Relaxed structures: Pnma NiGe(001) on Fm-3m Au(110)

5 cells of NiGe(001) on 8 of Au(110), with [1-20] along [1-1-4]; the film is strained by +4.4% and +0.6% in the plane and −2.9% along its normal. The learned potential PET-MAD placed the film on the substrate, for up to three pairs of terminations. DFT then relaxed up to 6 Å on each side of the interface, with the rest of the substrate held and the rest of the film rigid, and the same atoms of each slab alone.

The interface (64 Au, 40 Ge and 40 Ni atoms), relaxed in r2SCAN+rVV10:
144
Lattice="2.9074 8.2232 0 -11.6294 0 0 0 0 35.84" pbc="T T F"
Au -10.17 2.052 7.072
Au -7.262 2.052 7.072
Au -4.355 2.052 7.072
Au -1.448 2.052 7.072
Au -7.262 6.164 7.072
Au -4.355 6.164 7.072
Au -1.447 6.164 7.072
Au 1.46 6.164 7.072
Au -8.717 4.108 8.331
Au -5.81 4.108 8.331
Au -2.903 4.108 8.331
Au 0.005 4.108 8.331
Au -8.717 8.22 8.331
Au -5.81 8.22 8.331
Au -2.903 8.22 8.331
Au 0.005 8.22 8.331
Au -10.172 2.054 9.914
Au -7.264 2.054 9.914
Au -4.357 2.054 9.914
Au -1.45 2.054 9.914
Au -7.264 6.166 9.914
Au -4.357 6.166 9.914
Au -1.45 6.166 9.914
Au 1.458 6.166 9.914
Au -11.628 0.001 11.329
Au -8.72 0.001 11.329
Au -5.813 0.001 11.329
Au -2.906 0.001 11.329
Au -8.72 4.112 11.329
Au -5.813 4.112 11.329
Au -2.906 4.112 11.329
Au 0.002 4.112 11.329
Au -4.349 6.16 12.735
Au -7.266 2.035 12.791
Au -4.337 2.033 12.822
Au -10.185 2.072 12.767
Au -1.459 2.053 12.834
Au -7.258 6.167 12.812
Au -1.437 6.155 12.832
Au 1.421 6.178 12.816
Au -8.721 0.008 14.241
Au -0.033 0.006 14.176
Au -5.827 4.033 14.204
Au -8.719 4.144 14.191
Au -2.858 8.212 14.219
Au -2.894 4.055 14.262
Au -0.012 4.101 14.307
Au -2.907 0.012 14.365
Au -4.408 6.109 15.511
Au -10.133 2.019 15.628
Au -7.256 1.985 15.714
Au 1.436 6.138 15.786
Au -1.403 6.156 15.824
Au -7.25 6.29 15.761
Au -4.368 1.96 15.921
Au -1.565 2.128 15.882
Au -0.076 0.074 16.97
Au -8.597 4.077 16.98
Au -5.71 4.257 17.015
Au -3.244 7.995 16.996
Au 0.294 3.949 17.227
Au -3.002 4.234 17.195
Au 0.041 8.09 17.421
Au -8.869 0.175 17.492
Ge -1.247 5.259 18.74
Ge -7.634 6.678 18.73
Ge -0.053 1.884 18.831
Ge -6.912 3.198 18.842
Ge -4.853 0.393 18.962
Ni -7.159 0.985 19.333
Ni -3.257 6.506 19.307
Ni -2.138 3.052 19.387
Ni 1.868 7.994 19.396
Ni -8.64 4.671 19.482
Ni -6.004 5.15 19.85
Ni 0.404 3.909 19.946
Ni -10.088 0.483 19.955
Ni -4.926 2.419 20.005
Ni -0.63 7.055 20.048
Ge -9.057 2.555 20.43
Ge -5.147 7.368 20.395
Ge -2.682 1.097 20.506
Ge -3.785 4.44 20.456
Ge 1.444 6.002 20.548
Ge -0.063 0.008 21.571
Ge -6.462 1.638 21.571
Ge -1.207 3.326 21.558
Ge -7.603 4.913 21.588
Ge -2.358 6.602 21.55
Ni -4.281 0.519 22.123
Ni -10.693 2.155 22.093
Ni -5.454 3.801 22.121
Ni -0.195 5.432 22.128
Ni -6.639 7.055 22.122
Ni -1.678 1.351 22.785
Ni -8.081 2.934 22.765
Ni -2.833 4.63 22.755
Ni -9.236 6.258 22.802
Ni -3.993 7.887 22.759
Ge -9.085 0.811 23.333
Ge -3.853 2.491 23.34
Ge 1.395 4.105 23.341
Ge -5.011 5.764 23.343
Ge 0.222 7.419 23.346
Ge -5.268 0.19 24.357
Ge -0.035 1.835 24.357
Ge -6.431 3.479 24.357
Ge -1.198 5.124 24.357
Ge -7.594 6.769 24.357
Ni -7.436 1.346 24.923
Ni -2.203 2.991 24.923
Ni -8.599 4.635 24.923
Ni -3.366 6.28 24.923
Ni 1.867 7.925 24.923
Ni -10.087 0.509 25.602
Ni -4.853 2.154 25.602
Ni 0.38 3.799 25.602
Ni -6.016 5.443 25.602
Ni -0.783 7.088 25.602
Ge -2.704 1.002 26.07
Ge -9.1 2.647 26.07
Ge -3.867 4.292 26.07
Ge 1.367 5.936 26.07
Ge -5.03 7.581 26.07
Ge -6.461 1.64 27.251
Ge -1.228 3.284 27.251
Ge -7.624 4.929 27.251
Ge -2.391 6.574 27.251
Ge 2.843 8.218 27.251
Ni -4.326 0.481 27.681
Ni -10.723 2.126 27.681
Ni -5.489 3.77 27.681
Ni -0.256 5.415 27.681
Ni -6.652 7.06 27.681
Ni -1.808 1.27 28.26
Ni -8.204 2.914 28.26
Ni -2.971 4.559 28.26
Ni -9.367 6.204 28.26
Ni -4.134 7.848 28.26
Ge -9.059 0.814 28.735
Ge -3.826 2.459 28.735
Ge 1.407 4.103 28.735
Ge -4.989 5.748 28.735
Ge 0.244 7.393 28.735

The strained slab of Pnma NiGe(001) alone (40 Ge and 40 Ni atoms), relaxed in r2SCAN+rVV10:
80
Lattice="2.9074 8.2232 0 -11.6294 0 0 0 0 23.04" pbc="T T F"
Ge -6.84 3.207 6.507
Ge -1.586 5.043 6.504
Ge -5.019 0.246 6.644
Ge 0.299 2.077 6.76
Ge -7.624 6.745 6.78
Ni -0.925 0.116 7.314
Ni -7.157 0.983 7.286
Ni -1.897 2.83 7.261
Ni -8.524 4.672 7.27
Ni -3.28 6.527 7.268
Ni -4.96 2.384 7.701
Ni 0.292 4.217 7.651
Ni -5.907 5.028 7.686
Ni -0.682 6.846 7.717
Ni -10.034 0.489 7.853
Ge -2.934 0.954 8.032
Ge -5.253 7.312 8.05
Ge -8.966 2.564 8.141
Ge -3.677 4.306 8.191
Ge 1.524 6.145 8.196
Ge -6.427 1.672 9.385
Ge -1.106 3.369 9.376
Ge -7.553 4.885 9.375
Ge -2.297 6.542 9.392
Ge -0.023 0.02 9.453
Ni -10.641 2.16 9.836
Ni -4.301 0.498 9.855
Ni -5.403 3.761 9.886
Ni -0.146 5.473 9.882
Ni -6.633 7.032 9.883
Ni -1.684 1.378 10.517
Ni -2.843 4.573 10.536
Ni -9.219 6.223 10.525
Ni -3.981 7.873 10.488
Ni -8.095 2.945 10.556
Ge -9.069 0.796 11.079
Ge -3.847 2.443 11.104
Ge 1.386 4.101 11.098
Ge -5.002 5.746 11.09
Ge 0.234 7.441 11.088
Ge -5.267 0.176 12.111
Ge -0.034 1.821 12.111
Ge -6.43 3.466 12.111
Ge -1.197 5.11 12.111
Ge -7.593 6.755 12.111
Ni -7.435 1.332 12.677
Ni -2.202 2.977 12.677
Ni -8.598 4.622 12.677
Ni -3.365 6.266 12.677
Ni 1.868 7.911 12.677
Ni -10.086 0.495 13.357
Ni -4.852 2.14 13.357
Ni 0.381 3.785 13.357
Ni -6.015 5.429 13.357
Ni -0.782 7.074 13.357
Ge -2.703 0.989 13.824
Ge -9.099 2.633 13.824
Ge -3.866 4.278 13.824
Ge 1.368 5.923 13.824
Ge -5.029 7.567 13.824
Ge -6.46 1.626 15.005
Ge -1.227 3.271 15.005
Ge -7.623 4.915 15.005
Ge -2.39 6.56 15.005
Ge 2.844 8.205 15.005
Ni -4.325 0.467 15.435
Ni -10.722 2.112 15.435
Ni -5.488 3.757 15.435
Ni -0.255 5.402 15.435
Ni -6.651 7.046 15.435
Ni -1.807 1.256 16.014
Ni -8.203 2.901 16.014
Ni -2.97 4.545 16.014
Ni -9.366 6.19 16.014
Ni -4.133 7.835 16.014
Ge -9.058 0.8 16.489
Ge -3.825 2.445 16.489
Ge 1.408 4.09 16.489
Ge -4.988 5.734 16.489
Ge 0.245 7.379 16.489
